Relaxed structures from a DFT study of HCN adsorbed on Al-terminated Al3Ta(110)

They can include metastable forms and reference structures, such as a clean host or a free molecule. Learned potentials proposed many of the starting structures, and made any amorphous part.

A slab (Al66CHNTa18), relaxed in rev-vdW-DF2 with the first 48 atoms held:
87
Lattice="10.8783 0 0 -2.7196 12.8247 0 0 0 25" pbc="T T F"
Al 1.36 2.138 6
Al 4.079 2.138 6
Al 6.799 2.138 6
Al 9.518 2.138 6
Al -1.36 6.412 6
Al 1.36 6.412 6
Al 4.079 6.412 6
Al 6.799 6.412 6
Al -1.36 10.687 6
Al 1.36 10.687 6
Al 4.079 10.687 6
Al 6.799 10.687 6
Al 0 0 7.36
Ta 2.72 0 7.36
Al 5.439 0 7.36
Ta 8.159 0 7.36
Ta 0 4.275 7.36
Al 2.72 4.275 7.36
Ta 5.439 4.275 7.36
Al 8.159 4.275 7.36
Al 0 8.55 7.36
Ta 2.72 8.55 7.36
Al 5.439 8.55 7.36
Ta 8.159 8.55 7.36
Al 1.36 2.138 8.72
Al 4.079 2.138 8.72
Al 6.799 2.138 8.72
Al 9.518 2.138 8.72
Al -1.36 6.412 8.72
Al 1.36 6.412 8.72
Al 4.079 6.412 8.72
Al 6.799 6.412 8.72
Al -1.36 10.687 8.72
Al 1.36 10.687 8.72
Al 4.079 10.687 8.72
Al 6.799 10.687 8.72
Ta 0 0 10.079
Al 2.72 0 10.079
Ta 5.439 0 10.079
Al 8.159 0 10.079
Al 0 4.275 10.079
Ta 2.72 4.275 10.079
Al 5.439 4.275 10.079
Ta 8.159 4.275 10.079
Ta 0 8.55 10.079
Al 2.72 8.55 10.079
Ta 5.439 8.55 10.079
Al 8.159 8.55 10.079
Al 1.356 2.148 11.404
Al 4.075 2.143 11.406
Al 6.794 2.136 11.379
Al -1.358 6.401 11.422
Al 1.36 6.41 11.426
Al 4.078 6.419 11.417
Al 6.801 6.411 11.419
Al -1.363 10.681 11.41
Al 1.362 10.678 11.414
Al 4.079 10.688 11.441
Al 6.796 10.693 11.426
Al 9.519 2.128 11.486
Ta 2.722 0.007 12.745
Ta 5.403 12.818 12.747
Ta 0.002 4.255 12.817
Ta 5.438 4.276 12.807
Ta 2.727 8.561 12.811
Ta 8.154 8.556 12.807
Al 0.032 0.004 12.872
Al 2.67 12.803 12.916
Al 2.716 4.272 13.02
Al 0.001 8.549 13.018
Al 5.44 8.618 13.041
Al 8.171 4.183 13.118
Al 1.36 2.108 14.04
Al 4.05 2.114 14.042
Al 6.732 2.069 13.986
Al -1.324 10.721 14.049
Al 1.356 6.405 14.059
Al 4.079 6.42 14.058
Al 6.804 6.41 14.056
Al 9.508 6.401 14.064
Al 1.346 10.713 14.061
Al 6.91 10.769 14.114
Al 4.023 10.787 14.15
Al 9.543 1.899 14.277
N 5.52 11.88 14.81
C 8.29 0.46 15.071
H 7.469 0.785 15.755

A slab (Al66CHNTa18), relaxed in rev-vdW-DF2 with the first 48 atoms held:
87
Lattice="10.8783 0 0 -2.7196 12.8247 0 0 0 25" pbc="T T F"
Al 1.36 2.138 6
Al 4.079 2.138 6
Al 6.799 2.138 6
Al 9.518 2.138 6
Al -1.36 6.412 6
Al 1.36 6.412 6
Al 4.079 6.412 6
Al 6.799 6.412 6
Al -1.36 10.687 6
Al 1.36 10.687 6
Al 4.079 10.687 6
Al 6.799 10.687 6
Al 0 0 7.36
Ta 2.72 0 7.36
Al 5.439 0 7.36
Ta 8.159 0 7.36
Ta 0 4.275 7.36
Al 2.72 4.275 7.36
Ta 5.439 4.275 7.36
Al 8.159 4.275 7.36
Al 0 8.55 7.36
Ta 2.72 8.55 7.36
Al 5.439 8.55 7.36
Ta 8.159 8.55 7.36
Al 1.36 2.138 8.72
Al 4.079 2.138 8.72
Al 6.799 2.138 8.72
Al 9.518 2.138 8.72
Al -1.36 6.412 8.72
Al 1.36 6.412 8.72
Al 4.079 6.412 8.72
Al 6.799 6.412 8.72
Al -1.36 10.687 8.72
Al 1.36 10.687 8.72
Al 4.079 10.687 8.72
Al 6.799 10.687 8.72
Ta 0 0 10.079
Al 2.72 0 10.079
Ta 5.439 0 10.079
Al 8.159 0 10.079
Al 0 4.275 10.079
Ta 2.72 4.275 10.079
Al 5.439 4.275 10.079
Ta 8.159 4.275 10.079
Ta 0 8.55 10.079
Al 2.72 8.55 10.079
Ta 5.439 8.55 10.079
Al 8.159 8.55 10.079
Al 1.37 2.145 11.409
Al 4.089 2.132 11.397
Al 6.821 2.149 11.431
Al 9.532 2.135 11.442
Al -1.358 6.414 11.403
Al 1.356 6.413 11.409
Al 4.076 6.414 11.415
Al 6.796 6.403 11.403
Al -1.373 10.685 11.415
Al 1.341 10.672 11.386
Al 6.786 10.691 11.397
Al 4.074 10.706 11.488
Ta 8.195 0.002 12.809
Ta 5.43 4.23 12.801
Ta 0.011 4.293 12.767
Ta 8.166 8.517 12.781
Ta 2.698 8.561 12.794
Ta -0.036 12.823 12.786
Al 8.187 4.309 12.941
Al 2.604 12.787 12.884
Al -0.006 0.028 13.028
Al 2.706 4.309 12.979
Al -0.016 8.533 12.993
Al 5.453 8.528 13.004
Al 3.994 2.181 14.027
Al -1.348 6.399 14.05
Al 1.278 10.655 14.025
Al 6.824 10.662 14.004
Al 1.321 2.157 14.052
Al 9.541 2.211 14.115
Al 1.371 6.425 14.056
Al 4.083 6.402 14.068
Al 6.776 6.393 14.052
Al -1.386 10.671 14.053
Al 6.876 2.311 14.225
N 6.533 0.457 14.265
Al 4.052 10.423 14.273
C 4.499 12.232 14.885
H 5.109 12.513 15.756

A slab (Al66CHNTa18), relaxed in rev-vdW-DF2 with the first 48 atoms held:
87
Lattice="10.8783 0 0 -2.7196 12.8247 0 0 0 25" pbc="T T F"
Al 1.36 2.138 6
Al 4.079 2.138 6
Al 6.799 2.138 6
Al 9.518 2.138 6
Al -1.36 6.412 6
Al 1.36 6.412 6
Al 4.079 6.412 6
Al 6.799 6.412 6
Al -1.36 10.687 6
Al 1.36 10.687 6
Al 4.079 10.687 6
Al 6.799 10.687 6
Al 0 0 7.36
Ta 2.72 0 7.36
Al 5.439 0 7.36
Ta 8.159 0 7.36
Ta 0 4.275 7.36
Al 2.72 4.275 7.36
Ta 5.439 4.275 7.36
Al 8.159 4.275 7.36
Al 0 8.55 7.36
Ta 2.72 8.55 7.36
Al 5.439 8.55 7.36
Ta 8.159 8.55 7.36
Al 1.36 2.138 8.72
Al 4.079 2.138 8.72
Al 6.799 2.138 8.72
Al 9.518 2.138 8.72
Al -1.36 6.412 8.72
Al 1.36 6.412 8.72
Al 4.079 6.412 8.72
Al 6.799 6.412 8.72
Al -1.36 10.687 8.72
Al 1.36 10.687 8.72
Al 4.079 10.687 8.72
Al 6.799 10.687 8.72
Ta 0 0 10.079
Al 2.72 0 10.079
Ta 5.439 0 10.079
Al 8.159 0 10.079
Al 0 4.275 10.079
Ta 2.72 4.275 10.079
Al 5.439 4.275 10.079
Ta 8.159 4.275 10.079
Ta 0 8.55 10.079
Al 2.72 8.55 10.079
Ta 5.439 8.55 10.079
Al 8.159 8.55 10.079
Al 1.365 2.143 11.405
Al 4.084 2.149 11.405
Al 9.524 2.136 11.38
Al 1.361 6.414 11.418
Al 4.081 6.415 11.423
Al 6.797 6.408 11.424
Al 9.515 6.405 11.419
Al -1.363 10.677 11.416
Al 1.361 10.682 11.408
Al 4.083 10.693 11.428
Al 6.8 10.687 11.44
Al 6.799 2.128 11.483
Ta 2.72 0.009 12.746
Ta 5.477 12.818 12.747
Ta 0.002 4.268 12.801
Ta 5.437 4.262 12.823
Ta 2.723 8.567 12.806
Ta 8.152 8.551 12.813
Al 5.409 0.004 12.87
Al -2.669 12.803 12.917
Al 2.723 4.274 13.02
Al -0.002 8.552 13.018
Al 5.44 8.614 13.043
Al 8.148 4.182 13.117
Al 1.388 2.114 14.041
Al 4.077 2.109 14.04
Al 9.588 2.069 13.986
Al 1.325 10.723 14.048
Al 1.37 6.419 14.054
Al 4.089 6.413 14.063
Al 6.801 6.403 14.069
Al 9.51 6.401 14.053
Al -1.345 10.713 14.063
Al 3.97 10.765 14.116
Al 6.856 10.789 14.15
Al 6.777 1.898 14.276
N 5.358 11.878 14.81
C 8.029 0.459 15.07
H 8.849 0.782 15.756

A slab (Al66CHNTa18), relaxed in rev-vdW-DF2 with the first 48 atoms held:
87
Lattice="10.8783 0 0 -2.7196 12.8247 0 0 0 25" pbc="T T F"
Al 1.36 2.138 6
Al 4.079 2.138 6
Al 6.799 2.138 6
Al 9.518 2.138 6
Al -1.36 6.412 6
Al 1.36 6.412 6
Al 4.079 6.412 6
Al 6.799 6.412 6
Al -1.36 10.687 6
Al 1.36 10.687 6
Al 4.079 10.687 6
Al 6.799 10.687 6
Al 0 0 7.36
Ta 2.72 0 7.36
Al 5.439 0 7.36
Ta 8.159 0 7.36
Ta 0 4.275 7.36
Al 2.72 4.275 7.36
Ta 5.439 4.275 7.36
Al 8.159 4.275 7.36
Al 0 8.55 7.36
Ta 2.72 8.55 7.36
Al 5.439 8.55 7.36
Ta 8.159 8.55 7.36
Al 1.36 2.138 8.72
Al 4.079 2.138 8.72
Al 6.799 2.138 8.72
Al 9.518 2.138 8.72
Al -1.36 6.412 8.72
Al 1.36 6.412 8.72
Al 4.079 6.412 8.72
Al 6.799 6.412 8.72
Al -1.36 10.687 8.72
Al 1.36 10.687 8.72
Al 4.079 10.687 8.72
Al 6.799 10.687 8.72
Ta 0 0 10.079
Al 2.72 0 10.079
Ta 5.439 0 10.079
Al 8.159 0 10.079
Al 0 4.275 10.079
Ta 2.72 4.275 10.079
Al 5.439 4.275 10.079
Ta 8.159 4.275 10.079
Ta 0 8.55 10.079
Al 2.72 8.55 10.079
Ta 5.439 8.55 10.079
Al 8.159 8.55 10.079
Al 6.794 2.14 11.414
Al 9.523 2.14 11.415
Al 1.357 6.415 11.406
Al 4.084 6.419 11.406
Al 6.802 6.415 11.407
Al 9.514 6.412 11.406
Al -1.367 10.677 11.434
Al 1.367 10.674 11.437
Al 4.08 10.679 11.414
Al 6.796 10.681 11.411
Al 1.365 2.144 11.463
Al 4.074 2.145 11.462
Ta -0.003 4.291 12.757
Ta 5.444 4.288 12.76
Ta 2.721 8.528 12.778
Ta 8.157 8.542 12.769
Ta 5.437 12.803 12.768
Ta 2.721 0.058 12.912
Al 2.719 4.31 12.896
Al 8.159 4.271 13.001
Al -0.002 8.527 12.977
Al 5.442 8.537 13.005
Al 2.748 12.809 13.009
Al 8.13 12.815 13.009
Al 6.804 6.407 14.041
Al 9.513 6.409 14.042
Al 6.829 2.115 14.057
Al 9.49 2.118 14.057
Al 1.356 6.404 14.057
Al 4.087 6.399 14.057
Al -1.346 10.613 14.11
Al 1.348 10.608 14.116
Al 4.075 10.662 14.059
Al 6.802 10.666 14.056
Al 1.222 2.408 14.305
Al 4.214 2.401 14.298
N 2.721 0.888 14.628
C 2.717 1.906 15.563
H 2.725 1.644 16.631

A slab (Al66CHNTa18), relaxed in rev-vdW-DF2 with the first 48 atoms held:
87
Lattice="10.8783 0 0 -2.7196 12.8247 0 0 0 25" pbc="T T F"
Al 1.36 2.138 6
Al 4.079 2.138 6
Al 6.799 2.138 6
Al 9.518 2.138 6
Al -1.36 6.412 6
Al 1.36 6.412 6
Al 4.079 6.412 6
Al 6.799 6.412 6
Al -1.36 10.687 6
Al 1.36 10.687 6
Al 4.079 10.687 6
Al 6.799 10.687 6
Al 0 0 7.36
Ta 2.72 0 7.36
Al 5.439 0 7.36
Ta 8.159 0 7.36
Ta 0 4.275 7.36
Al 2.72 4.275 7.36
Ta 5.439 4.275 7.36
Al 8.159 4.275 7.36
Al 0 8.55 7.36
Ta 2.72 8.55 7.36
Al 5.439 8.55 7.36
Ta 8.159 8.55 7.36
Al 1.36 2.138 8.72
Al 4.079 2.138 8.72
Al 6.799 2.138 8.72
Al 9.518 2.138 8.72
Al -1.36 6.412 8.72
Al 1.36 6.412 8.72
Al 4.079 6.412 8.72
Al 6.799 6.412 8.72
Al -1.36 10.687 8.72
Al 1.36 10.687 8.72
Al 4.079 10.687 8.72
Al 6.799 10.687 8.72
Ta 0 0 10.079
Al 2.72 0 10.079
Ta 5.439 0 10.079
Al 8.159 0 10.079
Al 0 4.275 10.079
Ta 2.72 4.275 10.079
Al 5.439 4.275 10.079
Ta 8.159 4.275 10.079
Ta 0 8.55 10.079
Al 2.72 8.55 10.079
Ta 5.439 8.55 10.079
Al 8.159 8.55 10.079
Al 1.359 2.138 11.412
Al 4.083 2.14 11.407
Al 6.8 2.141 11.416
Al 9.517 2.139 11.414
Al 1.365 6.415 11.414
Al 9.507 6.415 11.415
Al -1.359 10.692 11.406
Al 1.357 10.692 11.403
Al 4.076 10.696 11.404
Al 6.804 10.699 11.404
Al 4.088 6.401 11.469
Al 6.781 6.401 11.463
Ta -0.008 4.267 12.785
Ta 2.717 8.565 12.77
Ta 8.169 8.576 12.767
Ta -0.006 12.814 12.777
Ta 5.435 12.813 12.798
Ta 5.422 4.246 12.867
Al 5.458 8.612 12.885
Al 10.875 0.004 13
Al 2.698 4.267 13.026
Al 8.151 4.314 13.037
Al 0.001 8.557 12.993
Al 2.712 12.802 12.986
Al 4.048 2.064 14.034
Al -1.359 10.688 14.041
Al 1.355 10.686 14.04
Al 1.345 2.127 14.053
Al 6.788 2.102 14.056
Al 9.511 2.137 14.052
Al -1.335 6.435 14.056
Al 1.322 6.422 14.057
Al 6.897 6.563 14.142
Al 4.069 10.686 14.056
Al 6.812 10.691 14.055
Al 3.979 6.67 14.206
C 5.078 4.917 14.921
N 5.462 6.185 15.317
H 4.522 4.362 15.712
